Relaxed structures from a DFT study of these cases:
- MoO2Cl2 adsorbed on a full inhibitor layer of hexafluoroacetylacetone (enol) (bound by Hhfac → C5HO2F6* + ½ H2; 2.8 per nm²) on bare TiN(100)
- the reaction MoO2Cl2 → MoO2Cl* + Cl* at a full inhibitor layer of hexafluoroacetylacetone (enol) (bound by Hhfac → C5HO2F6* + ½ H2; 2.8 per nm²) on bare TiN(100)
- the reaction [C5HF6O2]* + MoO2Cl2 → Cl* + [C5HF6O2]MoO2Cl* at a full inhibitor layer of hexafluoroacetylacetone (enol) (bound by Hhfac → C5HO2F6* + ½ H2; 2.8 per nm²) on bare TiN(100)
- MoO2Cl2 adsorbed on a full inhibitor layer of hexafluoroacetylacetone (enol) (bound by Hhfac → C5HO2F6* + ½ H2; 2.8 per nm²), less one molecule per cell, on bare TiN(100)
- the reaction MoO2Cl2 → MoO2Cl* + Cl* at a full inhibitor layer of hexafluoroacetylacetone (enol) (bound by Hhfac → C5HO2F6* + ½ H2; 2.8 per nm²), less one molecule per cell, on bare TiN(100)
- the reaction [C5HF6O2]* + MoO2Cl2 → Cl* + [C5HF6O2]MoO2Cl* at a full inhibitor layer of hexafluoroacetylacetone (enol) (bound by Hhfac → C5HO2F6* + ½ H2; 2.8 per nm²), less one molecule per cell, on bare TiN(100)

They can include metastable forms and reference structures, such as a clean host or a free molecule. Learned potentials proposed many of the starting structures, and made any amorphous part.

A slab (C25Cl2F30H5MoN80O12Ti80, net moment 0.4 μB), relaxed in r2SCAN+rVV10 with the first 80 atoms held:
235
Lattice="13.3585 0 0 0 13.3585 0 0 0 27.5" pbc="T T F"
N 0 0 6
N 6.679 0 6
Ti 4.676 0.668 6
Ti 11.355 0.668 6
N 2.672 1.336 6
N 9.351 1.336 6
Ti 0.668 2.004 6
Ti 7.347 2.004 6
N 5.343 2.672 6
N 12.023 2.672 6
Ti 3.34 3.34 6
Ti 10.019 3.34 6
N 1.336 4.008 6
N 8.015 4.008 6
Ti 6.011 4.676 6
Ti 12.691 4.676 6
N 4.008 5.343 6
N 10.687 5.343 6
Ti 2.004 6.011 6
Ti 8.683 6.011 6
N 0 6.679 6
N 6.679 6.679 6
Ti 4.676 7.347 6
Ti 11.355 7.347 6
N 2.672 8.015 6
N 9.351 8.015 6
Ti 0.668 8.683 6
Ti 7.347 8.683 6
N 5.343 9.351 6
N 12.023 9.351 6
Ti 3.34 10.019 6
Ti 10.019 10.019 6
N 1.336 10.687 6
N 8.015 10.687 6
Ti 6.011 11.355 6
Ti 12.691 11.355 6
N 4.008 12.023 6
N 10.687 12.023 6
Ti 2.004 12.691 6
Ti 8.683 12.691 6
Ti 0 0 8.112
Ti 6.679 0 8.112
N 4.676 0.668 8.112
N 11.355 0.668 8.112
Ti 2.672 1.336 8.112
Ti 9.351 1.336 8.112
N 0.668 2.004 8.112
N 7.347 2.004 8.112
Ti 5.343 2.672 8.112
Ti 12.023 2.672 8.112
N 3.34 3.34 8.112
N 10.019 3.34 8.112
Ti 1.336 4.008 8.112
Ti 8.015 4.008 8.112
N 6.011 4.676 8.112
N 12.691 4.676 8.112
Ti 4.008 5.343 8.112
Ti 10.687 5.343 8.112
N 2.004 6.011 8.112
N 8.683 6.011 8.112
Ti 0 6.679 8.112
Ti 6.679 6.679 8.112
N 4.676 7.347 8.112
N 11.355 7.347 8.112
Ti 2.672 8.015 8.112
Ti 9.351 8.015 8.112
N 0.668 8.683 8.112
N 7.347 8.683 8.112
Ti 5.343 9.351 8.112
Ti 12.023 9.351 8.112
N 3.34 10.019 8.112
N 10.019 10.019 8.112
Ti 1.336 10.687 8.112
Ti 8.015 10.687 8.112
N 6.011 11.355 8.112
N 12.691 11.355 8.112
Ti 4.008 12.023 8.112
Ti 10.687 12.023 8.112
N 2.004 12.691 8.112
N 8.683 12.691 8.112
Ti 11.333 0.68 10.202
N 9.339 1.328 10.239
Ti 0.695 1.991 10.21
Ti 7.345 2.026 10.225
N 12.019 2.67 10.232
Ti 3.349 3.314 10.23
Ti 9.981 3.332 10.213
N 1.341 4.009 10.24
Ti 6.027 4.637 10.246
Ti 12.688 4.67 10.224
N 4.019 5.34 10.249
N 10.688 5.344 10.235
Ti 2.013 6.019 10.214
Ti 8.686 6.009 10.227
N 0 6.685 10.239
Ti 4.666 7.377 10.215
Ti 11.344 7.374 10.212
Ti 0.699 8.696 10.222
Ti 7.365 8.703 10.217
N 12.027 9.356 10.248
Ti 3.331 10.034 10.235
Ti 9.995 10.008 10.224
Ti 5.989 11.332 10.229
Ti 12.708 11.34 10.229
N 10.688 12.016 10.244
Ti 2.035 12.684 10.244
Ti 8.67 12.672 10.218
N 0.002 13.354 10.246
Ti 4.654 0.676 10.252
N 2.672 1.331 10.275
N 5.344 2.666 10.27
N 8.015 4.013 10.277
N 6.676 6.675 10.253
N 2.675 8.018 10.258
N 9.35 8.013 10.26
N 5.341 9.349 10.255
N 1.339 10.697 10.272
N 8.007 10.689 10.268
N 4.009 12.027 10.284
N 6.667 13.356 10.254
Ti 13.348 0.004 12.235
Ti 12.016 2.674 12.219
Ti 1.306 4.009 12.234
Ti 4.003 5.343 12.236
Ti 10.705 5.351 12.221
Ti 0.01 6.662 12.226
Ti 6.683 6.661 12.241
Ti 10.68 12.034 12.231
Ti 6.68 13.351 12.238
N 4.665 0.659 12.343
N 11.354 0.662 12.286
Ti 9.322 1.316 12.344
N 0.631 2.011 12.296
N 7.345 1.995 12.305
N 10.048 3.339 12.299
N 3.337 3.368 12.313
N 2.001 5.993 12.333
N 8.693 6.016 12.331
N 4.686 7.309 12.293
N 11.371 7.34 12.298
N 0.656 8.673 12.289
N 7.353 8.659 12.284
Ti 12.039 9.351 12.274
N 3.34 10.027 12.27
N 10.035 10.038 12.304
N 6.015 11.36 12.303
N 12.672 11.371 12.345
N 1.982 12.715 12.345
N 8.676 12.684 12.306
Ti 2.664 1.359 12.439
Ti 5.357 2.67 12.435
Ti 8.053 4.004 12.449
N 6.016 4.695 12.376
N 12.686 4.677 12.378
Ti 2.673 8.014 12.423
Ti 9.344 8.002 12.43
Ti 5.336 9.342 12.401
Ti 1.347 10.699 12.465
Ti 8.003 10.672 12.484
Ti 4.012 12.026 12.547
O 9.323 1.335 14.283
O 2.579 8.109 14.304
O 9.438 8.21 14.326
O 5.31 9.27 14.277
O 2.492 1.747 14.375
O 5.409 2.61 14.407
O 1.36 10.64 14.371
O 8.026 10.701 14.391
O 8.431 4.067 14.465
O 4.118 11.906 14.465
F 12.261 9.161 14.563
F 12.314 1.079 14.856
F 0.37 3.371 15.093
F 11.75 7.114 15.108
F 10.894 12.822 15.116
C 10.088 1.703 15.221
C 10.057 8.797 15.29
C 2.556 2.531 15.373
F 5.888 7.064 15.442
C 9.183 3.97 15.471
C 2.222 8.111 15.532
C 11.476 8.358 15.478
C 5.175 9.31 15.536
C 8.613 10.763 15.537
C 11.196 0.707 15.551
C 4.988 2.883 15.565
F 1.12 6.076 15.62
C 1.311 10.379 15.618
F 3.281 6.002 15.716
C 4.271 11.595 15.704
F 7.628 12.896 15.706
C 10.057 2.931 15.843
F 0.583 12.606 15.819
C 1.225 2.874 16.036
C 3.678 3.034 15.995
C 9.632 9.931 15.975
F 8.435 6.155 16.065
C 2.213 6.719 16.117
C 1.67 9.176 16.223
C 5.747 8.111 16.276
C 4.694 10.392 16.251
F 7.136 2.405 16.432
C 8.141 11.895 16.435
F 2.964 0.056 16.496
F 5.113 0.294 16.451
F 6.418 4.464 16.511
C 9.177 5.136 16.477
C 0.623 11.44 16.466
F 0.652 1.816 16.599
C 6.056 3.168 16.613
H 10.7 3.096 16.699
F 10.438 5.592 16.662
F 11.987 8.58 16.668
F 12.696 11.105 16.732
C 4.118 12.761 16.668
F 11.516 0.643 16.831
F 6.965 8.39 16.778
H 10.17 10.22 16.868
H 3.539 3.5 16.958
F 1.345 3.812 16.985
F 9.139 12.4 17.184
F 4.977 7.725 17.306
H 1.473 9.054 17.279
H 4.709 10.319 17.328
F 7.186 11.494 17.299
F 2.155 6.675 17.444
F 8.749 4.741 17.687
F 1.223 11.613 17.652
F 5.624 2.976 17.864
F 4.188 12.396 17.953
O 12.788 6.203 18.17
O 12.027 3.591 18.369
Mo 12.539 4.937 19.244
Cl 1.11 4.476 20.312
Cl 10.945 5.523 20.72

A slab (C25Cl2F30H5MoN80O12Ti80, net moment 0.5 μB), relaxed in r2SCAN+rVV10 with the first 80 atoms held:
235
Lattice="13.3585 0 0 0 13.3585 0 0 0 27.5" pbc="T T F"
N 0 0 6
N 6.679 0 6
Ti 4.676 0.668 6
Ti 11.355 0.668 6
N 2.672 1.336 6
N 9.351 1.336 6
Ti 0.668 2.004 6
Ti 7.347 2.004 6
N 5.343 2.672 6
N 12.023 2.672 6
Ti 3.34 3.34 6
Ti 10.019 3.34 6
N 1.336 4.008 6
N 8.015 4.008 6
Ti 6.011 4.676 6
Ti 12.691 4.676 6
N 4.008 5.343 6
N 10.687 5.343 6
Ti 2.004 6.011 6
Ti 8.683 6.011 6
N 0 6.679 6
N 6.679 6.679 6
Ti 4.676 7.347 6
Ti 11.355 7.347 6
N 2.672 8.015 6
N 9.351 8.015 6
Ti 0.668 8.683 6
Ti 7.347 8.683 6
N 5.343 9.351 6
N 12.023 9.351 6
Ti 3.34 10.019 6
Ti 10.019 10.019 6
N 1.336 10.687 6
N 8.015 10.687 6
Ti 6.011 11.355 6
Ti 12.691 11.355 6
N 4.008 12.023 6
N 10.687 12.023 6
Ti 2.004 12.691 6
Ti 8.683 12.691 6
Ti 0 0 8.112
Ti 6.679 0 8.112
N 4.676 0.668 8.112
N 11.355 0.668 8.112
Ti 2.672 1.336 8.112
Ti 9.351 1.336 8.112
N 0.668 2.004 8.112
N 7.347 2.004 8.112
Ti 5.343 2.672 8.112
Ti 12.023 2.672 8.112
N 3.34 3.34 8.112
N 10.019 3.34 8.112
Ti 1.336 4.008 8.112
Ti 8.015 4.008 8.112
N 6.011 4.676 8.112
N 12.691 4.676 8.112
Ti 4.008 5.343 8.112
Ti 10.687 5.343 8.112
N 2.004 6.011 8.112
N 8.683 6.011 8.112
Ti 0 6.679 8.112
Ti 6.679 6.679 8.112
N 4.676 7.347 8.112
N 11.355 7.347 8.112
Ti 2.672 8.015 8.112
Ti 9.351 8.015 8.112
N 0.668 8.683 8.112
N 7.347 8.683 8.112
Ti 5.343 9.351 8.112
Ti 12.023 9.351 8.112
N 3.34 10.019 8.112
N 10.019 10.019 8.112
Ti 1.336 10.687 8.112
Ti 8.015 10.687 8.112
N 6.011 11.355 8.112
N 12.691 11.355 8.112
Ti 4.008 12.023 8.112
Ti 10.687 12.023 8.112
N 2.004 12.691 8.112
N 8.683 12.691 8.112
Ti 11.332 0.679 10.202
N 9.338 1.328 10.238
Ti 0.695 1.991 10.21
Ti 7.345 2.026 10.225
N 12.019 2.67 10.231
Ti 3.349 3.313 10.23
Ti 9.981 3.333 10.212
N 1.341 4.009 10.24
Ti 6.028 4.637 10.245
Ti 12.689 4.67 10.224
N 4.019 5.339 10.249
N 10.688 5.344 10.234
Ti 2.013 6.019 10.214
Ti 8.686 6.009 10.226
N 0 6.685 10.24
Ti 4.665 7.377 10.215
Ti 11.343 7.374 10.211
Ti 0.7 8.696 10.224
Ti 7.365 8.703 10.216
N 12.028 9.356 10.248
Ti 3.33 10.033 10.237
Ti 9.994 10.008 10.224
Ti 5.989 11.332 10.229
Ti 12.709 11.341 10.23
N 10.688 12.015 10.243
Ti 2.034 12.684 10.245
Ti 8.67 12.672 10.216
N 0.002 13.355 10.245
Ti 4.653 0.676 10.251
N 2.672 1.331 10.275
N 5.345 2.666 10.27
N 8.015 4.014 10.278
N 6.675 6.675 10.252
N 2.675 8.018 10.259
N 9.349 8.013 10.258
N 5.341 9.348 10.254
N 1.339 10.696 10.273
N 8.007 10.689 10.266
N 4.009 12.026 10.285
N 6.666 13.356 10.254
Ti 13.349 0.004 12.235
Ti 12.015 2.676 12.218
Ti 1.306 4.008 12.235
Ti 4.003 5.342 12.235
Ti 10.706 5.352 12.219
Ti 0.011 6.661 12.226
Ti 6.683 6.659 12.24
Ti 10.68 12.034 12.231
Ti 6.679 13.351 12.238
N 4.665 0.659 12.342
N 11.353 0.663 12.286
Ti 9.319 1.315 12.339
N 0.632 2.01 12.296
N 7.346 1.995 12.306
N 10.047 3.338 12.296
N 3.338 3.368 12.313
N 2.002 5.992 12.332
N 8.694 6.016 12.33
N 4.686 7.308 12.295
N 11.37 7.34 12.298
N 0.656 8.673 12.292
N 7.353 8.659 12.282
Ti 12.039 9.35 12.272
N 3.339 10.025 12.274
N 10.035 10.037 12.305
N 6.015 11.36 12.303
N 12.67 11.371 12.347
N 1.982 12.715 12.345
N 8.675 12.683 12.305
Ti 2.666 1.359 12.44
Ti 5.36 2.67 12.434
N 6.018 4.695 12.376
N 12.686 4.677 12.378
Ti 2.673 8.013 12.426
Ti 9.341 8.002 12.429
Ti 5.336 9.34 12.4
Ti 8.056 4.004 12.451
Ti 1.346 10.699 12.466
Ti 8 10.675 12.484
Ti 4.013 12.027 12.544
O 9.315 1.329 14.287
O 2.569 8.094 14.313
O 9.421 8.215 14.326
O 5.314 9.265 14.278
O 2.511 1.747 14.377
O 5.417 2.609 14.405
O 1.354 10.653 14.376
O 8.025 10.705 14.387
O 8.46 4.091 14.47
O 4.122 11.905 14.466
F 12.259 9.127 14.578
F 12.357 1.05 14.832
F 0.387 3.356 15.077
F 11.699 7.087 15.104
F 10.906 12.817 15.071
C 10.128 1.708 15.178
C 10.044 8.798 15.289
C 2.573 2.529 15.377
C 9.247 3.987 15.449
F 5.854 7.047 15.445
C 11.224 0.696 15.504
F 1.036 6.079 15.534
C 2.174 8.098 15.53
C 11.454 8.336 15.479
C 5.174 9.305 15.536
C 8.608 10.767 15.535
C 5.005 2.883 15.566
C 1.302 10.382 15.621
C 4.274 11.592 15.704
F 7.603 12.89 15.704
C 10.147 2.951 15.771
F 3.183 5.971 15.796
F 0.571 12.607 15.849
C 1.241 2.876 16.034
C 3.697 3.028 16.003
C 9.626 9.933 15.975
F 8.527 6.164 16.107
C 2.103 6.707 16.111
C 1.641 9.172 16.219
C 5.726 8.097 16.278
C 4.693 10.386 16.251
F 7.168 2.423 16.409
C 8.139 11.901 16.431
F 2.959 0.046 16.499
F 5.108 0.293 16.459
F 6.437 4.478 16.486
C 9.243 5.117 16.498
C 0.618 11.434 16.482
F 0.667 1.815 16.599
H 10.835 3.128 16.588
C 6.085 3.18 16.6
F 10.502 5.536 16.742
F 11.967 8.535 16.677
C 4.116 12.756 16.672
F 11.533 0.618 16.794
F 6.946 8.358 16.783
F 12.693 11.092 16.753
H 10.164 10.219 16.869
H 3.557 3.493 16.966
F 1.345 3.818 16.972
F 9.147 12.421 17.157
F 4.945 7.724 17.304
H 1.429 9.048 17.272
H 4.703 10.312 17.328
F 7.204 11.497 17.316
F 1.933 6.668 17.429
F 8.765 4.678 17.676
F 1.225 11.596 17.667
F 5.669 2.99 17.857
F 4.185 12.388 17.955
O 12.04 3.306 18.466
Cl 9.411 1.635 19.267
Cl 12.924 0.455 19.71
Mo 11.543 2.231 19.664
O 11.634 3.042 21.127

A slab (C25Cl2F30H5MoN80O12Ti80), relaxed in r2SCAN+rVV10 with the first 80 atoms held:
235
Lattice="13.3585 0 0 0 13.3585 0 0 0 27.5" pbc="T T F"
N 0 0 6
N 6.679 0 6
Ti 4.676 0.668 6
Ti 11.355 0.668 6
N 2.672 1.336 6
N 9.351 1.336 6
Ti 0.668 2.004 6
Ti 7.347 2.004 6
N 5.343 2.672 6
N 12.023 2.672 6
Ti 3.34 3.34 6
Ti 10.019 3.34 6
N 1.336 4.008 6
N 8.015 4.008 6
Ti 6.011 4.676 6
Ti 12.691 4.676 6
N 4.008 5.343 6
N 10.687 5.343 6
Ti 2.004 6.011 6
Ti 8.683 6.011 6
N 0 6.679 6
N 6.679 6.679 6
Ti 4.676 7.347 6
Ti 11.355 7.347 6
N 2.672 8.015 6
N 9.351 8.015 6
Ti 0.668 8.683 6
Ti 7.347 8.683 6
N 5.343 9.351 6
N 12.023 9.351 6
Ti 3.34 10.019 6
Ti 10.019 10.019 6
N 1.336 10.687 6
N 8.015 10.687 6
Ti 6.011 11.355 6
Ti 12.691 11.355 6
N 4.008 12.023 6
N 10.687 12.023 6
Ti 2.004 12.691 6
Ti 8.683 12.691 6
Ti 0 0 8.112
Ti 6.679 0 8.112
N 4.676 0.668 8.112
N 11.355 0.668 8.112
Ti 2.672 1.336 8.112
Ti 9.351 1.336 8.112
N 0.668 2.004 8.112
N 7.347 2.004 8.112
Ti 5.343 2.672 8.112
Ti 12.023 2.672 8.112
N 3.34 3.34 8.112
N 10.019 3.34 8.112
Ti 1.336 4.008 8.112
Ti 8.015 4.008 8.112
N 6.011 4.676 8.112
N 12.691 4.676 8.112
Ti 4.008 5.343 8.112
Ti 10.687 5.343 8.112
N 2.004 6.011 8.112
N 8.683 6.011 8.112
Ti 0 6.679 8.112
Ti 6.679 6.679 8.112
N 4.676 7.347 8.112
N 11.355 7.347 8.112
Ti 2.672 8.015 8.112
Ti 9.351 8.015 8.112
N 0.668 8.683 8.112
N 7.347 8.683 8.112
Ti 5.343 9.351 8.112
Ti 12.023 9.351 8.112
N 3.34 10.019 8.112
N 10.019 10.019 8.112
Ti 1.336 10.687 8.112
Ti 8.015 10.687 8.112
N 6.011 11.355 8.112
N 12.691 11.355 8.112
Ti 4.008 12.023 8.112
Ti 10.687 12.023 8.112
N 2.004 12.691 8.112
N 8.683 12.691 8.112
Ti 4.647 0.677 10.247
Ti 11.337 0.676 10.198
N 9.34 1.331 10.231
Ti 0.7 1.985 10.214
Ti 7.346 2.031 10.224
N 12.026 2.673 10.231
Ti 3.361 3.34 10.242
Ti 9.992 3.335 10.209
N 1.345 4.012 10.245
Ti 6.011 4.644 10.242
Ti 12.693 4.685 10.223
N 10.688 5.346 10.236
Ti 2.033 6.028 10.221
Ti 8.685 6.007 10.24
N 0.005 6.684 10.236
Ti 4.648 7.357 10.221
Ti 11.348 7.366 10.22
Ti 0.701 8.679 10.236
Ti 7.353 8.702 10.213
N 5.337 9.349 10.241
Ti 3.322 10.017 10.25
Ti 9.999 10.008 10.224
Ti 5.981 11.341 10.221
Ti 12.711 11.341 10.245
N 10.69 12.015 10.24
Ti 2.032 12.68 10.248
Ti 8.674 12.675 10.209
N 0.003 13.352 10.245
N 6.666 0.002 10.25
N 2.674 1.336 10.277
N 5.345 2.665 10.273
N 8.016 4.014 10.279
N 4.019 5.34 10.262
N 6.675 6.675 10.255
N 2.672 8.018 10.271
N 9.347 8.012 10.252
N 12.029 9.352 10.257
N 1.336 10.689 10.282
N 8.005 10.691 10.25
N 4.004 12.022 10.283
Ti 13.348 0.002 12.242
Ti 12.018 2.677 12.213
Ti 1.32 4.003 12.234
Ti 10.699 5.361 12.226
N 4.676 7.354 12.246
Ti 10.682 12.031 12.236
Ti 6.682 13.354 12.233
N 4.667 0.662 12.337
N 11.351 0.665 12.277
Ti 9.323 1.31 12.321
N 0.634 2.011 12.301
N 7.349 1.996 12.311
N 10.05 3.335 12.298
N 3.339 3.367 12.313
N 6.059 4.67 12.305
N 2.013 6 12.313
Ti 0.008 6.663 12.265
Ti 6.691 6.661 12.25
N 11.352 7.343 12.319
N 0.658 8.673 12.318
N 7.34 8.665 12.253
Ti 12.012 9.342 12.271
N 3.337 10.005 12.302
N 10.031 10.045 12.305
N 6.006 11.367 12.28
N 8.675 12.692 12.28
Ti 5.361 2.659 12.439
Ti 8.073 4.001 12.447
N 12.687 4.664 12.351
N 8.69 6.015 12.354
Ti 9.321 8.023 12.391
Ti 5.333 9.341 12.371
Ti 1.343 10.687 12.434
Ti 7.994 10.691 12.4
N 12.674 11.362 12.373
N 1.986 12.702 12.355
Ti 2.655 1.349 12.451
Ti 4.023 5.346 12.451
Ti 4.02 12.035 12.514
Ti 2.674 8.003 12.618
O 9.278 1.242 14.282
O 9.19 8.406 14.298
O 5.389 9.254 14.261
O 7.906 10.877 14.337
O 2.498 1.672 14.375
O 5.367 2.571 14.416
F 13.341 6.576 14.404
O 2.531 7.967 14.447
O 1.391 10.602 14.437
O 8.548 4.064 14.548
O 4.141 11.926 14.453
Cl 4.453 5.605 14.669
F 12.357 0.912 14.792
F 11.978 8.93 14.773
F 10.893 12.676 14.929
C 10.132 1.577 15.149
F 0.312 3.127 15.173
F 1.644 5.424 15.193
F 11.081 7.011 15.309
C 9.729 8.924 15.323
C 11.218 0.536 15.436
C 2.544 2.398 15.423
F 6.894 7.555 15.426
C 9.313 3.868 15.52
C 0.968 6.517 15.482
C 1.76 7.762 15.548
C 5.462 9.414 15.508
C 8.388 10.934 15.509
C 4.965 2.836 15.58
C 11.047 8.292 15.63
C 1.038 10.213 15.58
F 7.191 12.957 15.609
C 4.367 11.623 15.675
C 10.194 2.791 15.785
F 0.341 12.439 15.836
C 9.33 10.052 16.025
C 1.199 2.653 16.103
C 3.654 2.906 16.051
C 1.078 8.921 16.111
C 4.974 10.5 16.211
C 6.148 8.281 16.271
C 7.94 12.133 16.349
F 7.119 2.322 16.402
F 8.733 6.039 16.355
F 2.783 13.212 16.399
F 6.483 4.398 16.499
C 0.396 11.278 16.48
F 0.676 1.543 16.622
H 10.888 2.907 16.607
C 6.066 3.129 16.608
F 0.209 6.307 16.553
F 4.878 0.338 16.679
F 11.5 0.398 16.718
C 9.34 4.904 16.674
C 3.977 12.691 16.694
F 5.271 7.456 16.85
H 0.254 8.737 16.795
F 12.487 10.932 16.8
F 8.995 12.836 16.81
F 11.488 8.444 16.868
H 3.513 3.361 17.019
F 10.616 5.184 17.016
H 9.801 10.274 16.973
F 1.257 3.555 17.08
F 6.946 8.748 17.244
H 5.076 10.47 17.282
F 7.239 11.771 17.432
F 1.057 11.444 17.627
F 8.763 4.395 17.772
Mo 2.288 8.058 17.81
F 5.65 2.946 17.864
F 3.927 12.23 17.944
Cl 3.104 5.935 18.098
O 3.48 9.184 18.213
O 0.999 8.126 18.906

A slab (C25Cl2F30H5MoN80O12Ti80, net moment 0.2 μB), relaxed in r2SCAN+rVV10 with the first 80 atoms held:
235
Lattice="13.3585 0 0 0 13.3585 0 0 0 27.5" pbc="T T F"
N 0 0 6
N 6.679 0 6
Ti 4.676 0.668 6
Ti 11.355 0.668 6
N 2.672 1.336 6
N 9.351 1.336 6
Ti 0.668 2.004 6
Ti 7.347 2.004 6
N 5.343 2.672 6
N 12.023 2.672 6
Ti 3.34 3.34 6
Ti 10.019 3.34 6
N 1.336 4.008 6
N 8.015 4.008 6
Ti 6.011 4.676 6
Ti 12.691 4.676 6
N 4.008 5.343 6
N 10.687 5.343 6
Ti 2.004 6.011 6
Ti 8.683 6.011 6
N 0 6.679 6
N 6.679 6.679 6
Ti 4.676 7.347 6
Ti 11.355 7.347 6
N 2.672 8.015 6
N 9.351 8.015 6
Ti 0.668 8.683 6
Ti 7.347 8.683 6
N 5.343 9.351 6
N 12.023 9.351 6
Ti 3.34 10.019 6
Ti 10.019 10.019 6
N 1.336 10.687 6
N 8.015 10.687 6
Ti 6.011 11.355 6
Ti 12.691 11.355 6
N 4.008 12.023 6
N 10.687 12.023 6
Ti 2.004 12.691 6
Ti 8.683 12.691 6
Ti 0 0 8.112
Ti 6.679 0 8.112
N 4.676 0.668 8.112
N 11.355 0.668 8.112
Ti 2.672 1.336 8.112
Ti 9.351 1.336 8.112
N 0.668 2.004 8.112
N 7.347 2.004 8.112
Ti 5.343 2.672 8.112
Ti 12.023 2.672 8.112
N 3.34 3.34 8.112
N 10.019 3.34 8.112
Ti 1.336 4.008 8.112
Ti 8.015 4.008 8.112
N 6.011 4.676 8.112
N 12.691 4.676 8.112
Ti 4.008 5.343 8.112
Ti 10.687 5.343 8.112
N 2.004 6.011 8.112
N 8.683 6.011 8.112
Ti 0 6.679 8.112
Ti 6.679 6.679 8.112
N 4.676 7.347 8.112
N 11.355 7.347 8.112
Ti 2.672 8.015 8.112
Ti 9.351 8.015 8.112
N 0.668 8.683 8.112
N 7.347 8.683 8.112
Ti 5.343 9.351 8.112
Ti 12.023 9.351 8.112
N 3.34 10.019 8.112
N 10.019 10.019 8.112
Ti 1.336 10.687 8.112
Ti 8.015 10.687 8.112
N 6.011 11.355 8.112
N 12.691 11.355 8.112
Ti 4.008 12.023 8.112
Ti 10.687 12.023 8.112
N 2.004 12.691 8.112
N 8.683 12.691 8.112
N 0.002 -0.001 10.249
Ti 4.652 0.677 10.247
Ti 11.328 0.669 10.203
N 9.34 1.329 10.235
Ti 0.698 1.986 10.218
Ti 7.347 2.028 10.213
N 12.021 2.67 10.237
Ti 3.355 3.315 10.232
Ti 9.988 3.345 10.206
N 1.343 4.007 10.238
Ti 6.04 4.664 10.243
Ti 12.692 4.678 10.219
N 10.686 5.344 10.237
Ti 2.001 6.027 10.22
Ti 8.66 5.99 10.21
N 0.005 6.685 10.237
Ti 11.37 7.343 10.226
Ti 4.689 7.37 10.229
N 9.349 8.011 10.24
Ti 0.697 8.691 10.23
Ti 7.33 8.694 10.222
N 12.024 9.354 10.246
Ti 9.991 10.034 10.214
Ti 5.993 11.329 10.237
Ti 12.717 11.353 10.23
N 10.689 12.018 10.237
Ti 8.668 12.672 10.205
N 6.665 -0.001 10.255
N 2.674 1.332 10.277
N 5.349 2.673 10.265
N 8.017 4.005 10.283
N 4.019 5.343 10.253
N 6.678 6.679 10.265
N 2.678 8.019 10.265
N 5.332 9.352 10.271
Ti 3.33 10.031 10.253
N 1.339 10.695 10.278
N 8.003 10.685 10.261
N 4.009 12.025 10.286
Ti 2.03 12.686 10.255
Ti 12.008 2.677 12.222
Ti 1.312 4.002 12.23
Ti 4.007 5.348 12.235
N 8.718 6 12.242
Ti 9.353 8.019 12.225
Ti 12.025 9.346 12.23
Ti 10.677 12.023 12.239
Ti 6.677 13.343 12.236
Ti 13.349 0.01 12.252
N 4.675 0.671 12.334
N 11.344 0.666 12.273
N 0.639 2.01 12.312
N 7.352 1.999 12.294
N 10.055 3.323 12.268
N 3.344 3.375 12.314
N 12.687 4.664 12.349
Ti 10.714 5.375 12.256
N 2.009 5.991 12.312
Ti 13.356 6.655 12.268
N 4.687 7.315 12.317
N 0.639 8.687 12.311
N 7.359 8.695 12.252
N 3.33 10.026 12.303
N 10.033 10.007 12.332
N 6.015 11.358 12.322
N 12.66 11.367 12.347
N 8.665 12.672 12.272
Ti 9.315 1.31 12.36
Ti 2.678 1.365 12.448
Ti 5.369 2.672 12.415
N 6.031 4.697 12.357
N 11.357 7.361 12.35
Ti 2.665 8.014 12.409
Ti 5.332 9.341 12.436
N 1.979 12.711 12.357
Ti 8.088 3.995 12.544
Ti 6.702 6.659 12.452
Ti 1.336 10.702 12.489
Ti 8.001 10.671 12.49
Ti 4.009 12.041 12.489
O 9.266 1.129 14.267
O 2.4 8.07 14.315
O 2.638 1.741 14.387
O 5.472 2.672 14.387
O 8.646 3.943 14.398
O 5.141 9.228 14.375
O 8.083 10.636 14.351
O 1.258 10.73 14.432
O 4.114 12.034 14.453
F 10.496 5.992 14.591
F 0.079 6.257 14.583
Cl 7.246 6.915 14.657
F 12.458 0.649 14.753
F 10.852 12.544 14.845
C 10.235 1.47 15.05
F 0.479 3.366 15.033
C 9.678 3.867 15.188
F 2.053 5.618 15.282
C 1.565 7.931 15.275
C 11.245 0.392 15.352
C 2.667 2.551 15.37
F 7.17 12.745 15.361
C 10.446 2.748 15.525
C 5.085 2.987 15.544
C 1.113 6.528 15.524
H 9.506 8.986 15.594
C 4.714 9.293 15.56
C 0.943 10.269 15.582
C 8.398 10.763 15.599
C 10.179 5.186 15.709
F 4.546 6.904 15.701
C 4.164 11.704 15.678
C 1.302 2.821 15.996
C 3.765 3.137 15.972
C 0.959 8.942 15.988
H 11.274 2.902 16.203
C 9.208 9.813 16.228
C 4.309 10.441 16.23
F 0.503 12.493 16.204
C 7.847 12.011 16.258
F 4.967 0.447 16.365
F 0.707 1.715 16.426
F 7.201 2.341 16.371
F 11.313 5.102 16.404
F 9.309 5.878 16.422
C 4.726 8.014 16.421
F 6.688 4.446 16.511
F 2.851 0.078 16.648
F 11.486 0.246 16.644
C 6.199 3.199 16.58
C 0.349 11.237 16.586
F 0.571 6.31 16.705
F 12.374 10.997 16.714
C 4.061 12.863 16.676
F 8.818 12.803 16.768
H 3.605 3.622 16.925
H 0.451 8.691 16.91
F 1.332 3.681 17.013
F 11.178 8.031 16.966
F 5.872 7.906 17.108
F 3.733 8.048 17.337
H 4.158 10.356 17.295
F 7.008 11.734 17.271
C 9.676 9.774 17.515
F 5.748 3.014 17.831
F 0.887 11.088 17.806
F 4.29 12.485 17.937
C 10.579 8.666 17.989
O 9.351 10.643 18.465
F 9.918 7.746 18.709
F 11.55 9.16 18.785
O 11.504 12.508 19.269
Mo 10.026 11.871 19.744
Cl 8.553 0.19 20.07
O 10.292 11.07 21.195
